Relaxed crystal structures

FePdSb6 (C2/m), relaxed in r2SCAN+rVV10:
{"group": "C2/m", "cell": {"a": 12.995, "b": 9.186, "c": 9.213, "beta": 134.79}, "sites": [["Fe", "4e", 0.25, 0.25, 0], ["Pd", "4f", 0.25, 0.25, 0.5], ["Sb", "4i", 0.1505, 0, 0.3021], ["Sb", "4i", 0.1742, 0, 0.0149], ["Sb", "8j", 0.0097, 0.3435, 0.8481], ["Sb", "8j", 0.1553, 0.1624, 0.6656]]}

FePdSb6 (Pn-3), relaxed in r2SCAN+rVV10:
{"group": "Pn-3", "origin": 1, "cell": {"a": 9.202}, "sites": [["Fe", "4b", 0.25, 0.25, 0.25], ["Pd", "4c", 0.75, 0.75, 0.75], ["Sb", "24h", 0.009, 0.3378, 0.1556]]}
